Relaxed structures: I4/mmm La2O2Te(103) on Fm-3m TbN(100)

3 cells of La2O2Te(103) on 9 of TbN(100), with [33-1] along [011]; the film is strained by +2.8% and −4.6% in the plane and +1.2% along its normal. The learned potential PET-MAD placed the film on the substrate, for up to three pairs of terminations. DFT then relaxed up to 6 Å on each side of the interface, with the rest of the substrate held and the rest of the film rigid, and the same atoms of each slab alone.

The interface (42 La, 81 N, 42 O, 81 Tb and 21 Te atoms), relaxed in r2SCAN+rVV10:
267
Lattice="-10.4274 0 0 -3.4758 -10.4274 0 0 0 56" pbc="T T F"
Tb -10.427 -6.954 7.332
Tb -6.952 -6.954 7.332
Tb -3.476 -6.954 7.332
Tb -10.427 -3.478 7.332
Tb -6.952 -3.478 7.332
Tb -3.476 -3.478 7.332
Tb -6.952 -0.002 7.332
Tb -3.476 -0.002 7.332
Tb 0 -0.002 7.332
N -12.17 -8.693 7.366
N -8.694 -8.693 7.366
N -5.219 -8.693 7.366
N -8.694 -5.217 7.366
N -5.219 -5.217 7.366
N -1.743 -5.217 7.366
N -8.694 -1.741 7.366
N -5.219 -1.741 7.366
N -1.743 -1.741 7.366
Tb -12.161 -8.689 9.705
Tb -8.686 -8.689 9.705
Tb -5.21 -8.689 9.705
N -10.433 -6.953 9.689
N -6.957 -6.953 9.689
N -3.481 -6.953 9.689
Tb -12.161 -5.213 9.705
Tb -8.686 -5.213 9.705
Tb -5.21 -5.213 9.705
N -10.433 -3.477 9.689
N -6.957 -3.477 9.689
N -3.481 -3.477 9.689
Tb -8.686 -1.737 9.705
Tb -5.21 -1.737 9.705
Tb -1.734 -1.737 9.705
N -6.957 -0.001 9.689
N -3.481 -0.001 9.689
N -0.005 -0.001 9.689
N -12.165 -8.69 12.148
N -8.69 -8.69 12.148
N -5.214 -8.69 12.148
Tb -10.427 -6.952 12.148
Tb -6.952 -6.952 12.148
Tb -3.476 -6.952 12.148
N -8.69 -5.214 12.148
N -5.214 -5.214 12.148
N -1.738 -5.214 12.148
Tb -10.427 -3.476 12.148
Tb -6.952 -3.476 12.148
Tb -3.476 -3.476 12.148
N -8.69 -1.738 12.148
N -5.214 -1.738 12.148
N -1.738 -1.738 12.148
Tb -6.952 0 12.148
Tb -3.476 0 12.148
Tb 0 0 12.148
Tb -12.165 -8.69 14.606
Tb -8.69 -8.69 14.606
Tb -5.214 -8.69 14.606
N -10.427 -6.952 14.606
N -6.952 -6.952 14.606
N -3.476 -6.952 14.606
Tb -8.69 -5.214 14.606
Tb -5.214 -5.214 14.606
Tb -1.738 -5.214 14.606
N -10.427 -3.476 14.606
N -6.952 -3.476 14.606
N -3.476 -3.476 14.606
Tb -8.69 -1.738 14.606
Tb -5.214 -1.738 14.606
Tb -1.738 -1.738 14.606
N -6.952 0 14.606
N -3.476 0 14.606
N 0 0 14.606
N -12.165 -8.69 17.064
N -8.69 -8.69 17.064
N -5.214 -8.69 17.064
Tb -10.427 -6.952 17.064
Tb -6.952 -6.952 17.064
Tb -3.476 -6.952 17.064
N -8.69 -5.214 17.064
N -5.214 -5.214 17.064
N -1.738 -5.214 17.064
Tb -10.427 -3.476 17.064
Tb -6.952 -3.476 17.064
Tb -3.476 -3.476 17.064
N -8.69 -1.738 17.064
N -5.214 -1.738 17.064
N -1.738 -1.738 17.064
Tb -6.952 0 17.064
Tb -3.476 0 17.064
Tb 0 0 17.064
Tb -12.165 -8.69 19.522
Tb -8.69 -8.69 19.522
Tb -5.214 -8.69 19.522
N -10.427 -6.952 19.522
N -6.952 -6.952 19.522
N -3.476 -6.952 19.522
Tb -8.69 -5.214 19.522
Tb -5.214 -5.214 19.522
Tb -1.738 -5.214 19.522
N -10.427 -3.476 19.522
N -6.952 -3.476 19.522
N -3.476 -3.476 19.522
Tb -8.69 -1.738 19.522
Tb -5.214 -1.738 19.522
Tb -1.738 -1.738 19.522
N -6.952 0 19.522
N -3.476 0 19.522
N 0 0 19.522
N -12.165 -8.69 21.979
N -8.69 -8.69 21.979
N -5.214 -8.69 21.979
Tb -10.427 -6.952 21.979
Tb -6.952 -6.952 21.979
Tb -3.476 -6.952 21.979
N -8.69 -5.214 21.979
N -5.214 -5.214 21.979
N -1.738 -5.214 21.979
Tb -10.427 -3.476 21.979
Tb -6.952 -3.476 21.979
Tb -3.476 -3.476 21.979
N -8.69 -1.738 21.979
N -5.214 -1.738 21.979
N -1.738 -1.738 21.979
Tb -6.952 0 21.979
Tb -3.476 0 21.979
Tb 0 0 21.979
N -6.958 -10.414 24.445
Tb -8.667 -8.698 24.409
N -10.455 -6.911 24.428
N -3.494 -6.946 24.447
Tb -8.715 -5.201 24.419
Tb -5.23 -5.219 24.448
Tb -1.757 -5.235 24.443
N -6.939 -3.43 24.405
Tb -8.696 -1.753 24.447
Tb -5.209 -1.749 24.428
Tb -1.713 -1.72 24.42
N -10.373 -0.003 24.435
Tb -12.19 -8.677 24.459
Tb -5.19 -8.708 24.454
N -6.944 -6.985 24.465
N -10.433 -3.486 24.483
N -3.498 -3.476 24.475
N -6.95 -0.035 24.498
N -8.786 -8.669 26.705
N -8.613 -5.244 26.691
N -1.746 -1.724 26.663
Tb -10.371 -10.384 26.766
N -5.128 -8.782 26.816
N -12.066 -8.629 26.819
Tb -7.032 -6.987 26.786
Tb -10.42 -6.927 26.83
N -5.305 -5.213 26.823
Tb -3.443 -3.428 26.793
Tb -6.871 -10.424 26.895
Tb -3.569 -6.946 26.921
N -1.833 -5.201 26.907
Tb -10.491 -3.498 26.879
Tb -6.976 -3.519 26.893
N -8.746 -1.832 27.009
N -5.148 -1.696 27.004
Tb -10.37 -0.021 26.951
O -12.948 -10.196 29.2
O -4.325 -6.774 29.171
O -6.88 -3.336 29.173
La -8.778 -1.97 29.711
La -6.232 -5.458 29.834
La -5.061 -1.946 29.788
La -10.953 -8.899 29.907
La -2.525 -5.421 29.931
Te -7.463 -9.078 29.968
Te -9.7 -5.664 29.96
Te -1.67 -2.199 29.959
La -4.205 -8.893 30.069
O -6.965 -0.704 30.468
O -4.515 -4.2 30.563
O -12.698 -7.689 30.741
O -10.46 -8.677 32.193
O -4.68 -1.685 32.164
O -2.32 -5.177 32.251
La -8.6 -7.36 32.883
Te -5.247 -7.337 32.928
La -10.896 -3.869 32.9
Te -7.54 -3.9 32.874
Te -9.888 -0.417 32.904
La -6.522 -0.447 32.935
La -2.825 -0.416 32.897
La -4.186 -3.89 32.952
La -12.298 -7.39 33.052
O -8.171 -9.593 33.696
O -10.454 -6.11 33.711
O -2.369 -2.624 33.707
O -8.199 -7.053 35.219
O -10.516 -3.577 35.219
O -2.406 -0.101 35.219
La -4.074 -9.2 35.922
La -6.391 -5.724 35.922
La -8.709 -2.248 35.922
La -7.743 -9.278 36.015
Te -11.123 -9.242 35.968
La -10.061 -5.802 36.015
Te -3.012 -5.766 35.968
Te -5.33 -2.29 35.968
La -1.95 -2.326 36.015
O -5.936 -7.956 36.718
O -8.253 -4.48 36.718
O -10.571 -1.004 36.718
O -3.698 -8.89 38.246
O -6.015 -5.415 38.246
O -8.332 -1.939 38.246
La -12.318 -7.562 38.948
La -4.208 -4.086 38.948
La -6.525 -0.61 38.948
Te -8.938 -7.604 38.995
La -5.56 -7.64 39.042
La -7.877 -4.164 39.042
Te -11.256 -4.128 38.995
La -10.194 -0.689 39.042
Te -3.145 -0.652 38.995
O -11.863 -9.793 39.745
O -3.752 -6.318 39.745
O -6.069 -2.842 39.745
O -11.941 -7.253 41.273
O -3.831 -3.777 41.273
O -6.148 -0.301 41.273
La -7.817 -9.4 41.975
Te -4.437 -9.442 42.022
Te -6.755 -5.966 42.022
La -10.134 -5.924 41.975
Te -9.072 -2.49 42.022
La -2.024 -2.448 41.975
La -11.486 -9.478 42.069
La -3.376 -6.002 42.069
La -5.693 -2.526 42.069
O -9.678 -8.155 42.772
O -1.568 -4.68 42.772
O -3.885 -1.204 42.772
O -7.434 -9.115 44.279
O -9.751 -5.639 44.279
O -1.641 -2.163 44.279
La -5.615 -7.824 44.94
La -7.932 -4.349 44.94
La -10.249 -0.873 44.94
La -9.321 -7.877 45.103
Te -12.674 -7.836 45.064
La -11.638 -4.401 45.103
Te -4.564 -4.36 45.064
Te -6.881 -0.884 45.064
La -3.528 -0.925 45.103
O -5.143 -10.037 45.744
O -7.46 -6.562 45.744
O -9.777 -3.086 45.744
O -5.242 -7.557 47.288
O -7.559 -4.081 47.288
O -9.876 -0.606 47.288
La -4.826 -9.801 48.017
Te -8.174 -9.648 48.044
La -7.143 -6.325 48.017
Te -10.491 -6.172 48.044
La -9.461 -2.849 48.017
Te -2.381 -2.697 48.044
La -11.559 -9.793 48.056
La -3.449 -6.317 48.056
La -5.766 -2.841 48.056
O -2.989 -8.54 48.73
O -5.306 -5.064 48.73
O -7.623 -1.588 48.73

The strained slab of I4/mmm La2O2Te(103) alone (42 La, 42 O and 21 Te atoms), relaxed in r2SCAN+rVV10:
105
Lattice="-10.4274 0 0 -3.4758 -10.4274 0 0 0 33.6" pbc="T T F"
O -12.67 -10.185 7.026
O -4.561 -6.71 7.026
O -6.878 -3.233 7.026
Te -7.486 -9.086 7.74
La -4.118 -8.92 7.701
Te -9.803 -5.611 7.74
La -6.435 -5.445 7.701
Te -1.693 -2.135 7.74
La -8.752 -1.969 7.701
La -10.838 -8.927 7.759
La -2.727 -5.45 7.76
La -5.045 -1.975 7.759
O -12.735 -7.693 8.475
O -4.625 -4.218 8.475
O -6.942 -0.742 8.475
O -10.505 -8.686 10.036
O -2.394 -5.21 10.036
O -4.712 -1.735 10.035
La -8.638 -7.376 10.684
Te -5.277 -7.412 10.716
La -10.955 -3.9 10.684
Te -7.594 -3.936 10.716
Te -9.911 -0.46 10.717
La -2.844 -0.424 10.684
La -12.351 -7.418 10.83
La -4.241 -3.942 10.83
La -6.559 -0.466 10.83
O -8.202 -9.609 11.511
O -10.519 -6.133 11.511
O -2.409 -2.657 11.511
O -8.262 -7.088 13.024
O -10.58 -3.612 13.024
O -2.469 -0.137 13.024
La -4.138 -9.235 13.726
La -6.455 -5.76 13.726
La -8.772 -2.284 13.726
Te -11.186 -9.277 13.773
La -7.807 -9.314 13.819
La -10.124 -5.838 13.819
Te -3.076 -5.802 13.773
La -2.014 -2.362 13.819
Te -5.393 -2.326 13.773
O -6 -7.991 14.523
O -8.317 -4.515 14.523
O -10.634 -1.04 14.523
O -3.761 -8.926 16.051
O -6.079 -5.45 16.051
O -8.396 -1.974 16.051
La -5.623 -7.676 16.846
La -12.382 -7.597 16.753
Te -9.002 -7.639 16.8
Te -11.319 -4.164 16.8
La -7.94 -4.2 16.846
La -4.271 -4.122 16.753
La -10.258 -0.724 16.846
Te -3.209 -0.688 16.8
La -6.589 -0.646 16.753
O -11.926 -9.829 17.549
O -3.816 -6.353 17.549
O -6.133 -2.877 17.549
O -12.005 -7.288 19.078
O -3.895 -3.812 19.078
O -6.212 -0.337 19.078
Te -4.501 -9.477 19.827
La -7.88 -9.435 19.78
La -10.198 -5.96 19.78
Te -6.818 -6.002 19.827
Te -9.136 -2.526 19.827
La -2.087 -2.484 19.78
La -11.55 -9.514 19.873
La -3.439 -6.038 19.873
La -5.757 -2.562 19.873
O -9.742 -8.191 20.576
O -1.632 -4.715 20.576
O -3.949 -1.24 20.576
O -7.497 -9.15 22.084
O -9.815 -5.675 22.084
O -1.704 -2.199 22.084
La -5.678 -7.86 22.745
La -7.996 -4.384 22.745
La -10.313 -0.908 22.745
Te -12.738 -7.871 22.869
La -9.384 -7.912 22.908
La -11.702 -4.436 22.908
Te -4.628 -4.396 22.869
La -3.591 -0.961 22.908
Te -6.945 -0.92 22.869
O -5.206 -10.073 23.549
O -7.524 -6.597 23.549
O -9.841 -3.122 23.549
O -5.305 -7.593 25.093
O -7.622 -4.117 25.093
O -9.94 -0.641 25.093
La -4.89 -9.837 25.822
Te -8.238 -9.684 25.849
La -7.207 -6.361 25.822
Te -10.555 -6.208 25.849
La -9.524 -2.885 25.822
Te -2.445 -2.732 25.849
La -11.623 -9.829 25.861
La -3.513 -6.353 25.861
La -5.83 -2.877 25.861
O -3.053 -8.575 26.535
O -5.37 -5.1 26.535
O -7.687 -1.624 26.535
